Relaxed structures from a DFT study of these cases:
- trichloro(cyclopentadienyl)hafnium adsorbed on amorphous SiO2 with 4.1 OH per nm²
- the reaction O-H* + HfCpCl3 → O-Hf(C5H5)Cl2* + HCl (HfCpCl3 = trichloro(cyclopentadienyl)hafnium) on amorphous SiO2 with 4.1 OH per nm²
- the reaction O-H* + HfCpCl3 → O-HfCl3* + CpH (HfCpCl3 = trichloro(cyclopentadienyl)hafnium) on amorphous SiO2 with 4.1 OH per nm²

They can include metastable forms and reference structures, such as a clean host or a free molecule. Learned potentials proposed many of the starting structures, and made any amorphous part.

A slab (C5Cl3H17HfO60Si29), relaxed in r2SCAN+rVV10 with the first 34 atoms held:
115
Lattice="12.0481 0 0 -0.1842 12.0409 0 0 0 30" pbc="T T F"
H 6.495 8.504 6
H 1.397 2.37 6.221
H 5.891 4.253 6.189
H 11.44 11.547 6.236
O 0.269 11.59 6.618
O 0.771 2.226 6.933
O 8.161 3.645 7.092
H 10.634 4.226 7.212
Si 6.606 3.958 7.436
Si 6.571 8.685 7.449
Si 0.771 0.764 7.654
O 7.192 10.182 7.744
H 2.94 4.14 7.884
Si 9.444 3.98 8.027
O 5.941 2.668 8.148
O 7.549 7.546 8.092
O 5.076 8.57 8.086
O 2.237 0.405 8.21
O 6.488 5.182 8.481
O 9.145 0.083 8.704
O 11.695 0.874 8.784
O 9.067 5.368 8.81
O 3.884 10.753 8.875
O 9.703 2.679 8.951
Si 7.654 6.183 8.968
Si 7.948 10.878 9
Si 3.326 0.06 9.346
Si 10.2 1.178 9.301
Si 4.285 9.267 9.312
O 8.806 9.659 9.647
O 2.968 8.441 9.835
O 6.863 11.426 10.101
O 5.329 9.28 10.562
O 2.308 11.819 10.685
Si 3.012 4.297 9.328
O 3.037 5.892 9.467
O 4.477 1.16 9.662
Si 5.361 2.517 9.664
O 4.375 3.74 9.989
O 1.796 3.59 10.135
O 7.325 6.421 10.54
Si 2.85 7.022 10.575
O 6.537 2.654 10.784
O 10.367 1.108 10.902
Si 9.193 9.483 11.213
O 1.402 6.777 11.26
O 10.687 9.991 11.449
O 11.752 3.278 11.582
O 4.12 7.055 11.601
O 9.069 3.212 11.73
Si 1.32 3.315 11.664
O 9.008 7.97 11.721
Si 7.122 11.517 11.708
Si 10.464 2.373 11.919
Si 4.962 8.415 11.928
O 7.987 0.895 11.975
Si 7.637 2.467 11.958
Si 7.678 7.079 11.963
Si 1.982 0.29 12.121
O 8.163 10.361 12.105
O 1.968 1.919 12.207
O 0.296 11.817 12.305
O 6.412 7.975 12.514
O 1.755 4.573 12.616
Si 1.188 6.102 12.728
Si 11.43 10.579 12.757
O 5.902 11.407 12.78
O 4.036 9.297 12.908
O 8.003 6.049 13.164
O 2.69 11.596 13.248
O 11.723 6.063 13.321
O 0.24 9.337 13.32
O 10.665 1.856 13.431
O 7.174 2.804 13.471
O 1.94 7.181 13.696
O 10.354 11.224 13.786
Si 3.315 10.286 13.973
Si 10.263 0.653 14.437
Si 1.119 8.44 14.354
Si 5.836 11.473 14.419
H 7.047 8.209 14.476
O 8.666 0.809 14.695
Si 8.277 6.402 14.728
Si 7.454 1.907 14.816
Si 11.418 6.309 14.928
O 2.242 9.481 14.883
H 7.908 10.698 14.883
O 4.448 10.888 14.944
O 6.166 0.925 14.98
O 7.833 7.975 15
O 9.824 6.304 15.106
O 6.982 10.464 15.074
O 0.063 7.729 15.361
O 7.361 5.405 15.623
O 11.139 0.865 15.776
O 0.063 5.172 15.838
H 11.74 4.289 15.874
H 7.561 3.797 15.957
O 7.707 2.834 16.084
Cl 5.191 8.089 16.177
H 11.05 0.161 16.429
H 7.197 5.782 16.508
Cl 9.526 9.947 16.563
Hf 7.221 9.171 17.023
H 4.884 11.231 17.3
H 7.548 0.221 17.541
C 5.668 10.872 17.948
Cl 8.039 7.14 18.058
C 6.969 11.409 18.074
C 5.574 9.749 18.805
H 4.717 9.103 18.905
C 7.678 10.617 19.008
H 8.71 10.746 19.292
C 6.813 9.599 19.463
H 7.068 8.819 20.16

A slab (C5Cl3H17HfO60Si29), relaxed in r2SCAN+rVV10 with the first 34 atoms held:
115
Lattice="12.0481 0 0 -0.1842 12.0409 0 0 0 30" pbc="T T F"
H 6.495 8.504 6
H 1.397 2.37 6.221
H 5.891 4.253 6.189
H 11.44 11.547 6.236
O 0.269 11.59 6.618
O 0.771 2.226 6.933
O 8.161 3.645 7.092
H 10.634 4.226 7.212
Si 6.606 3.958 7.436
Si 6.571 8.685 7.449
Si 0.771 0.764 7.654
O 7.192 10.182 7.744
H 2.94 4.14 7.884
Si 9.444 3.98 8.027
O 5.941 2.668 8.148
O 7.549 7.546 8.092
O 5.076 8.57 8.086
O 2.237 0.405 8.21
O 6.488 5.182 8.481
O 9.145 0.083 8.704
O 11.695 0.874 8.784
O 9.067 5.368 8.81
O 3.884 10.753 8.875
O 9.703 2.679 8.951
Si 7.654 6.183 8.968
Si 7.948 10.878 9
Si 3.326 0.06 9.346
Si 10.2 1.178 9.301
Si 4.285 9.267 9.312
O 8.806 9.659 9.647
O 2.968 8.441 9.835
O 6.863 11.426 10.101
O 5.329 9.28 10.562
O 2.308 11.819 10.685
Si 3.02 4.298 9.332
O 3.017 5.894 9.463
O 4.47 1.165 9.662
Si 5.368 2.514 9.669
O 4.39 3.748 9.99
O 1.816 3.598 10.165
O 7.318 6.42 10.534
Si 2.852 7.021 10.578
O 6.539 2.617 10.801
O 10.354 1.095 10.903
Si 9.202 9.468 11.212
O 1.414 6.775 11.292
O 10.69 9.991 11.488
O 11.737 3.276 11.554
O 4.136 7.033 11.582
Si 1.304 3.317 11.678
O 9.003 7.955 11.711
Si 7.112 11.488 11.704
O 9.052 3.174 11.785
Si 10.463 2.357 11.922
Si 4.964 8.405 11.915
O 7.967 0.859 12.047
Si 7.615 2.434 12.004
Si 7.655 7.081 11.963
Si 2.014 0.282 12.14
O 8.185 10.359 12.101
O 1.956 1.919 12.229
O 0.336 11.792 12.376
O 6.412 8.001 12.491
O 1.698 4.57 12.665
O 5.869 11.315 12.723
Si 1.186 6.124 12.768
Si 11.427 10.576 12.801
O 3.978 9.261 12.861
O 7.932 6.038 13.159
O 2.776 11.626 13.259
O 10.75 1.818 13.409
O 11.725 6.145 13.375
O 0.241 9.327 13.354
O 7.118 2.771 13.507
O 1.971 7.194 13.721
O 10.347 11.22 13.849
Si 3.378 10.286 13.962
Si 1.177 8.472 14.371
Si 5.967 11.271 14.373
Si 10.313 0.681 14.476
H 8.018 10.365 14.464
Si 8.247 6.444 14.716
O 9.696 7.198 14.718
O 8.779 1.016 14.838
O 6.263 0.723 14.938
H 1.56 1.736 14.939
Si 7.389 1.875 14.862
Si 11.194 6.635 14.855
O 2.285 9.519 14.89
O 7.142 10.251 14.853
O 4.58 10.695 14.943
H 3.966 2.933 15.06
H 7.018 8.298 15.15
O 7.108 7.359 15.373
O 0.145 7.795 15.427
O 8.393 5.083 15.6
C 2.31 1.589 15.703
O 11.263 0.701 15.777
C 3.572 2.225 15.773
O 11.093 5.382 15.888
H 9.292 4.959 15.955
H 7.545 3.72 16.054
O 7.235 2.795 16.161
H 11.894 5.067 16.326
H 11.216 1.426 16.414
Cl 2.264 5.129 16.486
C 2.176 0.753 16.84
C 4.212 1.801 16.961
H 1.316 0.144 17.069
H 5.184 2.127 17.301
C 3.35 0.888 17.618
Hf 2.238 3.081 17.653
Cl 11.959 2.866 18.05
H 3.549 0.4 18.56
Cl 3.172 3.525 19.733

A slab (C5Cl3H17HfO60Si29), relaxed in r2SCAN+rVV10 with the first 34 atoms held:
115
Lattice="12.0481 0 0 -0.1842 12.0409 0 0 0 30" pbc="T T F"
H 6.495 8.504 6
H 1.397 2.37 6.221
H 5.891 4.253 6.189
H 11.44 11.547 6.236
O 0.269 11.59 6.618
O 0.771 2.226 6.933
O 8.161 3.645 7.092
H 10.634 4.226 7.212
Si 6.606 3.958 7.436
Si 6.571 8.685 7.449
Si 0.771 0.764 7.654
O 7.192 10.182 7.744
H 2.94 4.14 7.884
Si 9.444 3.98 8.027
O 5.941 2.668 8.148
O 7.549 7.546 8.092
O 5.076 8.57 8.086
O 2.237 0.405 8.21
O 6.488 5.182 8.481
O 9.145 0.083 8.704
O 11.695 0.874 8.784
O 9.067 5.368 8.81
O 3.884 10.753 8.875
O 9.703 2.679 8.951
Si 7.654 6.183 8.968
Si 7.948 10.878 9
Si 3.326 0.06 9.346
Si 10.2 1.178 9.301
Si 4.285 9.267 9.312
O 8.806 9.659 9.647
O 2.968 8.441 9.835
O 6.863 11.426 10.101
O 5.329 9.28 10.562
O 2.308 11.819 10.685
Si 3.009 4.295 9.332
O 3.008 5.891 9.463
O 4.473 1.163 9.661
Si 5.363 2.517 9.667
O 4.381 3.747 9.987
O 1.804 3.591 10.159
O 7.313 6.424 10.531
Si 2.85 7.021 10.576
O 6.53 2.631 10.806
O 10.341 1.086 10.902
Si 9.203 9.47 11.213
O 1.41 6.791 11.286
O 10.692 9.982 11.49
O 11.731 3.257 11.559
O 4.137 7.03 11.577
Si 1.298 3.307 11.677
O 8.998 7.959 11.714
Si 7.109 11.487 11.703
O 9.05 3.174 11.781
Si 10.456 2.344 11.927
Si 4.961 8.402 11.913
O 7.95 0.864 12.046
Si 7.614 2.44 11.998
Si 7.651 7.084 11.959
Si 2.013 0.281 12.143
O 8.188 10.365 12.103
O 1.958 1.914 12.22
O 0.336 11.782 12.364
O 6.409 8.001 12.494
O 1.683 4.573 12.647
O 5.868 11.313 12.727
Si 1.171 6.121 12.751
Si 11.439 10.563 12.801
O 3.974 9.258 12.857
O 7.931 6.031 13.146
O 11.698 6.163 13.329
O 0.251 9.309 13.346
O 2.766 11.619 13.268
O 10.715 1.799 13.414
O 7.137 2.768 13.518
O 1.958 7.163 13.732
O 10.372 11.199 13.862
Si 3.366 10.275 13.963
Si 1.174 8.453 14.374
H 7.998 10.353 14.438
Si 5.951 11.264 14.374
Si 10.323 0.657 14.492
Si 8.249 6.415 14.705
O 9.696 7.162 14.734
O 8.755 0.934 14.814
Si 7.4 1.823 14.827
Si 11.204 6.608 14.831
O 6.231 0.726 14.947
O 2.286 9.494 14.891
O 7.138 10.264 14.867
O 4.57 10.686 14.945
H 7.01 8.246 15.19
O 7.111 7.305 15.389
O 0.133 7.776 15.425
O 8.394 5.018 15.544
O 11.219 0.721 15.82
O 11.208 5.279 15.767
H 7.589 3.748 15.88
H 9.29 4.827 15.88
O 7.33 2.804 16.127
H 10.98 1.401 16.47
H 11.585 5.27 16.649
H 7.74 11.971 17.066
H 5.386 0.767 17.415
Cl 9.891 2.966 17.636
C 7.494 0.311 17.98
Cl 5.695 4.206 18.137
C 6.157 0.735 18.169
Hf 7.554 2.764 18.44
C 8.185 0.476 19.204
H 9.23 0.27 19.373
C 6.024 1.165 19.51
H 5.133 1.581 19.955
C 7.276 1 20.15
Cl 8.247 3.984 20.345
H 7.505 1.263 21.169

A slab (C5Cl3H17HfO60Si29), relaxed in r2SCAN+rVV10 with the first 34 atoms held:
115
Lattice="12.0481 0 0 -0.1842 12.0409 0 0 0 30" pbc="T T F"
H 6.495 8.504 6
H 1.397 2.37 6.221
H 5.891 4.253 6.189
H 11.44 11.547 6.236
O 0.269 11.59 6.618
O 0.771 2.226 6.933
O 8.161 3.645 7.092
H 10.634 4.226 7.212
Si 6.606 3.958 7.436
Si 6.571 8.685 7.449
Si 0.771 0.764 7.654
O 7.192 10.182 7.744
H 2.94 4.14 7.884
Si 9.444 3.98 8.027
O 5.941 2.668 8.148
O 7.549 7.546 8.092
O 5.076 8.57 8.086
O 2.237 0.405 8.21
O 6.488 5.182 8.481
O 9.145 0.083 8.704
O 11.695 0.874 8.784
O 9.067 5.368 8.81
O 3.884 10.753 8.875
O 9.703 2.679 8.951
Si 7.654 6.183 8.968
Si 7.948 10.878 9
Si 3.326 0.06 9.346
Si 10.2 1.178 9.301
Si 4.285 9.267 9.312
O 8.806 9.659 9.647
O 2.968 8.441 9.835
O 6.863 11.426 10.101
O 5.329 9.28 10.562
O 2.308 11.819 10.685
Si 3.017 4.302 9.331
O 3.023 5.898 9.462
O 4.472 1.164 9.662
Si 5.367 2.514 9.669
O 4.382 3.744 9.991
O 1.803 3.618 10.163
O 7.315 6.421 10.533
Si 2.855 7.022 10.579
O 6.537 2.625 10.803
O 10.355 1.094 10.903
Si 9.204 9.467 11.211
O 1.417 6.779 11.293
O 10.697 9.982 11.473
O 11.731 3.275 11.565
O 4.136 7.035 11.586
Si 1.298 3.321 11.674
O 9.001 7.954 11.711
Si 7.115 11.487 11.704
O 9.053 3.172 11.794
Si 10.461 2.35 11.93
Si 4.964 8.408 11.916
O 7.97 0.86 12.032
Si 7.613 2.433 12.005
Si 7.653 7.082 11.962
Si 2.016 0.288 12.139
O 8.189 10.359 12.1
O 1.959 1.924 12.208
O 0.338 11.794 12.367
O 6.411 8.003 12.492
O 1.687 4.571 12.671
O 5.877 11.322 12.733
Si 1.178 6.128 12.766
Si 11.441 10.567 12.782
O 3.974 9.267 12.855
O 7.926 6.035 13.157
O 0.271 9.32 13.318
O 2.776 11.636 13.264
O 10.749 1.801 13.416
O 11.713 6.164 13.361
O 7.116 2.756 13.511
O 1.97 7.177 13.736
O 10.359 11.193 13.835
Si 3.378 10.292 13.959
Si 1.184 8.475 14.363
Si 5.967 11.274 14.384
Si 10.308 0.648 14.468
H 8.018 10.372 14.495
Si 8.248 6.444 14.71
O 9.689 7.212 14.702
O 8.762 0.959 14.799
H 3.295 3.814 14.833
Si 11.189 6.657 14.842
Si 7.397 1.856 14.861
H 1.104 2.256 14.866
O 2.289 9.521 14.887
O 7.136 10.248 14.865
O 4.579 10.691 14.944
O 6.25 0.725 14.962
H 7.011 8.286 15.161
C 2.002 2.111 15.449
C 3.154 2.931 15.437
O 7.104 7.346 15.376
O 0.132 7.823 15.414
O 8.423 5.084 15.591
O 11.233 0.66 15.784
O 11.128 5.399 15.874
H 7.621 3.706 16.038
H 9.321 4.981 15.957
O 7.314 2.782 16.161
C 2.214 1.07 16.392
H 11.173 1.369 16.438
C 4.069 2.416 16.388
H 11.875 5.265 16.474
H 1.505 0.293 16.631
H 5.039 2.824 16.633
C 3.492 1.256 16.964
Cl 2.084 5.482 17.151
H 3.946 0.641 17.725
Hf 2.126 3.181 17.665
Cl 11.871 2.796 18.055
Cl 3.137 3.021 19.749

A slab (C5Cl3H17HfO60Si29), relaxed in r2SCAN+rVV10 with the first 34 atoms held:
115
Lattice="12.0481 0 0 -0.1842 12.0409 0 0 0 30" pbc="T T F"
H 6.495 8.504 6
H 1.397 2.37 6.221
H 5.891 4.253 6.189
H 11.44 11.547 6.236
O 0.269 11.59 6.618
O 0.771 2.226 6.933
O 8.161 3.645 7.092
H 10.634 4.226 7.212
Si 6.606 3.958 7.436
Si 6.571 8.685 7.449
Si 0.771 0.764 7.654
O 7.192 10.182 7.744
H 2.94 4.14 7.884
Si 9.444 3.98 8.027
O 5.941 2.668 8.148
O 7.549 7.546 8.092
O 5.076 8.57 8.086
O 2.237 0.405 8.21
O 6.488 5.182 8.481
O 9.145 0.083 8.704
O 11.695 0.874 8.784
O 9.067 5.368 8.81
O 3.884 10.753 8.875
O 9.703 2.679 8.951
Si 7.654 6.183 8.968
Si 7.948 10.878 9
Si 3.326 0.06 9.346
Si 10.2 1.178 9.301
Si 4.285 9.267 9.312
O 8.806 9.659 9.647
O 2.968 8.441 9.835
O 6.863 11.426 10.101
O 5.329 9.28 10.562
O 2.308 11.819 10.685
Si 3.01 4.294 9.328
O 3.035 5.89 9.466
O 4.478 1.159 9.662
Si 5.362 2.517 9.664
O 4.375 3.74 9.989
O 1.795 3.585 10.134
O 7.326 6.421 10.541
Si 2.85 7.021 10.572
O 6.536 2.654 10.787
O 10.363 1.105 10.902
Si 9.192 9.483 11.214
O 1.401 6.782 11.256
O 10.686 9.989 11.451
O 11.751 3.273 11.581
O 4.12 7.052 11.597
O 9.069 3.21 11.731
Si 1.319 3.311 11.664
O 9.006 7.97 11.723
Si 7.12 11.516 11.708
Si 10.463 2.369 11.922
Si 4.96 8.413 11.926
O 7.981 0.894 11.981
Si 7.637 2.468 11.962
Si 7.676 7.08 11.964
Si 1.979 0.289 12.121
O 8.161 10.36 12.105
O 1.97 1.917 12.207
O 0.293 11.816 12.305
O 6.408 7.973 12.515
O 1.758 4.575 12.607
Si 1.189 6.101 12.72
Si 11.425 10.581 12.759
O 5.896 11.399 12.774
O 4.033 9.292 12.907
O 8.001 6.054 13.171
O 2.685 11.591 13.248
O 11.72 6.066 13.303
O 0.24 9.339 13.322
O 10.662 1.844 13.429
O 7.177 2.807 13.476
O 1.936 7.177 13.695
O 10.348 11.221 13.788
Si 3.312 10.282 13.972
Si 10.262 0.653 14.444
Si 1.117 8.439 14.352
Si 5.831 11.471 14.412
H 7.005 8.198 14.478
O 8.662 0.811 14.703
Si 8.271 6.415 14.734
Si 7.447 1.905 14.82
Si 11.407 6.312 14.899
O 2.244 9.472 14.885
H 7.904 10.69 14.863
O 4.446 10.881 14.942
O 6.157 0.922 14.97
O 7.791 7.977 15.008
O 9.821 6.371 15.109
O 6.979 10.465 15.071
O 0.06 7.727 15.36
O 7.383 5.404 15.64
O 0.009 5.053 15.669
O 11.132 0.847 15.786
H 7.556 3.788 15.969
O 7.665 2.822 16.102
Cl 5.169 8.096 16.217
H 11.028 0.142 16.435
H 7.226 5.779 16.527
H -0.039 4.982 16.623
Cl 9.53 9.919 16.552
Hf 7.214 9.185 17.017
H 4.939 11.324 17.276
H 7.633 0.231 17.531
C 5.706 10.939 17.928
Cl 8.03 7.157 18.075
C 7.023 11.434 18.064
C 5.568 9.822 18.787
H 4.69 9.206 18.882
C 7.698 10.622 19.004
H 8.732 10.718 19.296
C 6.797 9.633 19.454
H 7.021 8.846 20.155

A slab (H12O60Si29), relaxed in r2SCAN+rVV10 with the first 34 atoms held:
101
Lattice="12.0481 0 0 -0.1842 12.0409 0 0 0 30" pbc="T T F"
H 6.495 8.504 6
H 1.397 2.37 6.221
H 5.891 4.253 6.189
H 11.44 11.547 6.236
O 0.269 11.59 6.618
O 0.771 2.226 6.933
O 8.161 3.645 7.092
H 10.634 4.226 7.212
Si 6.606 3.958 7.436
Si 6.571 8.685 7.449
Si 0.771 0.764 7.654
O 7.192 10.182 7.744
H 2.94 4.14 7.884
Si 9.444 3.98 8.027
O 5.941 2.668 8.148
O 7.549 7.546 8.092
O 5.076 8.57 8.086
O 2.237 0.405 8.21
O 6.488 5.182 8.481
O 9.145 0.083 8.704
O 11.695 0.874 8.784
O 9.067 5.368 8.81
O 3.884 10.753 8.875
O 9.703 2.679 8.951
Si 7.654 6.183 8.968
Si 7.948 10.878 9
Si 3.326 0.06 9.346
Si 10.2 1.178 9.301
Si 4.285 9.267 9.312
O 8.806 9.659 9.647
O 2.968 8.441 9.835
O 6.863 11.426 10.101
O 5.329 9.28 10.562
O 2.308 11.819 10.685
Si 3.024 4.29 9.323
O 3.034 5.886 9.446
O 4.471 1.163 9.66
Si 5.365 2.512 9.664
O 4.39 3.746 9.991
O 1.816 3.563 10.125
O 7.339 6.412 10.543
Si 2.856 7.013 10.557
O 6.541 2.623 10.783
O 10.363 1.106 10.902
O 1.403 6.767 11.233
Si 9.17 9.494 11.225
O 11.758 3.279 11.546
O 10.64 10.049 11.521
Si 1.329 3.295 11.649
O 4.129 7.029 11.575
O 9.056 3.206 11.725
O 9.014 7.974 11.707
Si 7.087 11.514 11.709
Si 10.463 2.389 11.894
Si 4.973 8.389 11.914
O 7.984 0.876 12.019
Si 7.632 2.45 11.968
Si 7.689 7.076 11.97
Si 1.991 0.269 12.136
O 8.12 10.351 12.11
O 1.966 1.902 12.214
O 0.3 11.811 12.362
O 6.41 7.948 12.504
O 1.766 4.559 12.595
Si 1.186 6.084 12.693
O 5.828 11.421 12.728
Si 11.395 10.609 12.831
O 4.015 9.244 12.892
O 8.05 6.055 13.169
O 11.719 6.03 13.276
O 2.707 11.567 13.259
O 10.683 1.89 13.408
O 0.181 9.347 13.39
O 7.156 2.81 13.47
O 1.917 7.169 13.671
O 10.359 11.277 13.912
Si 3.333 10.245 13.97
Si 1.093 8.413 14.356
Si 5.871 11.409 14.384
Si 10.281 0.756 14.475
Si 8.373 6.484 14.71
H 7.966 10.728 14.732
O 8.709 0.946 14.807
Si 7.395 1.935 14.838
H 7.572 8.671 14.84
O 6.177 0.87 14.949
Si 11.452 6.208 14.897
O 2.248 9.432 14.877
O 7.065 10.43 14.903
O 4.507 10.765 14.94
O 8.315 8.065 14.983
O 9.872 6.052 15.125
O 0.04 7.66 15.349
O 7.314 5.631 15.632
H 11.954 4.187 15.744
O 11.219 1.057 15.76
O 0.209 5.098 15.752
H 7.382 3.882 15.915
O 7.48 2.926 16.087
H 11.18 0.477 16.521
H 7.065 6.039 16.465

A slab (C5Cl2H16HfO60Si29), relaxed in r2SCAN+rVV10 with the first 34 atoms held:
113
Lattice="12.0481 0 0 -0.1842 12.0409 0 0 0 30" pbc="T T F"
H 6.495 8.504 6
H 1.397 2.37 6.221
H 5.891 4.253 6.189
H 11.44 11.547 6.235
O 0.269 11.591 6.618
O 0.771 2.226 6.933
O 8.161 3.645 7.092
H 10.633 4.226 7.212
Si 6.606 3.958 7.436
Si 6.571 8.685 7.449
Si 0.771 0.764 7.654
O 7.192 10.182 7.744
H 2.94 4.14 7.884
Si 9.444 3.98 8.027
O 5.941 2.668 8.148
O 7.549 7.546 8.092
O 5.076 8.57 8.086
O 2.237 0.405 8.21
O 6.488 5.182 8.481
O 9.145 0.083 8.704
O 11.695 0.874 8.784
O 9.067 5.368 8.81
O 3.884 10.753 8.875
O 9.703 2.679 8.951
Si 7.654 6.183 8.968
Si 7.948 10.878 9.001
Si 3.326 0.06 9.346
Si 10.2 1.178 9.301
Si 4.285 9.267 9.312
O 8.806 9.659 9.647
O 2.968 8.441 9.835
O 6.863 11.426 10.101
O 5.329 9.28 10.562
O 2.308 11.819 10.685
Si 3.013 4.293 9.332
O 3.005 5.889 9.468
O 4.471 1.165 9.661
Si 5.367 2.515 9.671
O 4.386 3.748 9.987
O 1.808 3.583 10.156
O 7.318 6.418 10.536
Si 2.849 7.022 10.576
O 6.525 2.622 10.818
O 10.352 1.092 10.9
Si 9.201 9.467 11.211
O 1.407 6.796 11.288
O 10.695 9.975 11.48
O 11.73 3.275 11.557
O 4.133 7.033 11.58
Si 1.299 3.308 11.672
O 8.999 7.956 11.713
Si 7.113 11.491 11.705
O 9.044 3.182 11.769
Si 10.452 2.361 11.91
Si 4.959 8.406 11.913
O 7.973 0.861 12.035
Si 7.614 2.433 12.011
Si 7.651 7.083 11.964
Si 2.012 0.28 12.143
O 8.188 10.362 12.101
O 1.947 1.912 12.222
O 0.336 11.777 12.367
O 6.408 8.003 12.49
O 1.694 4.574 12.639
O 5.874 11.331 12.732
Si 1.181 6.12 12.75
Si 11.442 10.551 12.789
O 3.972 9.266 12.853
O 7.932 6.053 13.172
O 11.713 6.145 13.349
O 0.256 9.3 13.338
O 2.762 11.624 13.274
O 10.711 1.811 13.397
O 7.159 2.75 13.534
O 1.971 7.158 13.731
O 10.367 11.184 13.849
Si 3.372 10.281 13.964
Si 10.316 0.652 14.448
Si 1.183 8.449 14.368
Si 5.958 11.281 14.384
H 8.01 10.386 14.473
Si 8.232 6.476 14.726
O 9.695 7.208 14.742
O 8.772 0.905 14.827
Si 11.186 6.621 14.831
Si 7.422 1.836 14.878
O 2.291 9.492 14.887
O 7.135 10.256 14.859
O 4.576 10.687 14.943
O 6.251 0.729 14.969
H 7.013 8.345 15.134
O 7.102 7.408 15.37
O 0.142 7.772 15.418
O 8.358 5.13 15.637
O 11.267 0.806 15.735
O 11.099 5.339 15.837
H 11.847 4.718 15.859
H 9.282 4.954 15.891
Cl 1.452 3.296 15.952
H 7.579 3.707 16.04
O 7.412 2.753 16.188
Hf 0.358 1.523 17.101
Cl 1.835 11.946 17.381
H 9.527 2.674 17.608
C 10.383 2.424 18.222
H 11.55 4.318 18.312
C 11.447 3.281 18.59
H 10.025 0.27 18.655
C 10.642 1.147 18.779
C 0.313 2.537 19.377
C 11.86 1.219 19.499
H 1.242 2.903 19.789
H 0.29 0.405 20.02

A slab (Cl3H11HfO60Si29), relaxed in r2SCAN+rVV10 with the first 34 atoms held:
104
Lattice="12.0481 0 0 -0.1842 12.0409 0 0 0 30" pbc="T T F"
H 6.495 8.504 6
H 1.397 2.37 6.221
H 5.891 4.253 6.189
H 11.44 11.547 6.236
O 0.269 11.59 6.618
O 0.771 2.226 6.933
O 8.161 3.645 7.092
H 10.634 4.226 7.212
Si 6.606 3.958 7.436
Si 6.571 8.685 7.449
Si 0.771 0.764 7.654
O 7.192 10.182 7.744
H 2.94 4.14 7.884
Si 9.444 3.98 8.027
O 5.941 2.668 8.148
O 7.549 7.546 8.092
O 5.076 8.57 8.086
O 2.237 0.405 8.21
O 6.488 5.182 8.481
O 9.145 0.083 8.704
O 11.695 0.874 8.784
O 9.067 5.368 8.81
O 3.884 10.753 8.875
O 9.703 2.679 8.951
Si 7.654 6.183 8.968
Si 7.948 10.878 9
Si 3.326 0.06 9.346
Si 10.2 1.178 9.301
Si 4.285 9.267 9.312
O 8.806 9.659 9.647
O 2.968 8.441 9.835
O 6.863 11.426 10.101
O 5.329 9.28 10.562
O 2.308 11.819 10.685
Si 3.001 4.29 9.332
O 2.985 5.885 9.467
O 4.476 1.166 9.665
Si 5.365 2.522 9.677
O 4.379 3.752 9.985
O 1.801 3.567 10.152
O 7.308 6.434 10.527
Si 2.844 7.02 10.578
O 10.321 1.072 10.903
O 6.511 2.656 10.85
Si 9.217 9.483 11.208
O 1.412 6.791 11.302
O 10.718 9.967 11.464
O 11.735 3.227 11.571
O 4.143 7.023 11.566
Si 1.304 3.287 11.674
O 8.997 7.973 11.715
Si 7.104 11.475 11.708
O 9.051 3.167 11.78
Si 10.452 2.324 11.932
Si 7.64 7.117 11.941
Si 4.947 8.406 11.91
Si 7.612 2.448 12.032
Si 2.018 0.271 12.146
O 7.896 0.869 12.076
O 8.224 10.394 12.096
O 1.971 1.903 12.227
O 0.338 11.776 12.348
O 6.402 8.024 12.486
O 1.7 4.554 12.632
O 5.866 11.246 12.724
Si 1.174 6.095 12.757
O 3.937 9.24 12.846
Si 11.477 10.527 12.776
O 7.91 6.065 13.134
O 11.698 6.111 13.329
O 0.303 9.272 13.287
O 2.756 11.602 13.277
O 10.687 1.766 13.417
O 7.244 2.788 13.601
O 1.959 7.119 13.757
O 10.431 11.137 13.868
Si 3.344 10.25 13.968
Si 1.164 8.418 14.371
Si 5.937 11.24 14.375
Si 10.352 0.591 14.48
Si 8.183 6.489 14.688
H 8.029 10.544 14.747
O 8.77 0.771 14.792
H 7.642 4.345 14.769
O 9.694 7.011 14.806
O 6.223 0.72 14.89
Si 7.465 1.74 14.881
Si 11.226 6.51 14.853
O 2.269 9.467 14.899
O 7.122 10.258 14.909
O 4.56 10.65 14.937
H 7.116 8.436 15.211
O 7.116 7.471 15.34
O 7.966 5 15.421
O 0.084 7.767 15.391
O 11.41 5.176 15.746
O 11.266 0.694 15.793
O 7.535 2.634 16.193
H 11.075 1.368 16.457
H 11.255 5.252 16.694
Hf 8.199 4.04 17.395
Cl 9.141 6.184 17.9
Cl 10.079 2.812 18.1
Cl 6.506 3.988 18.958
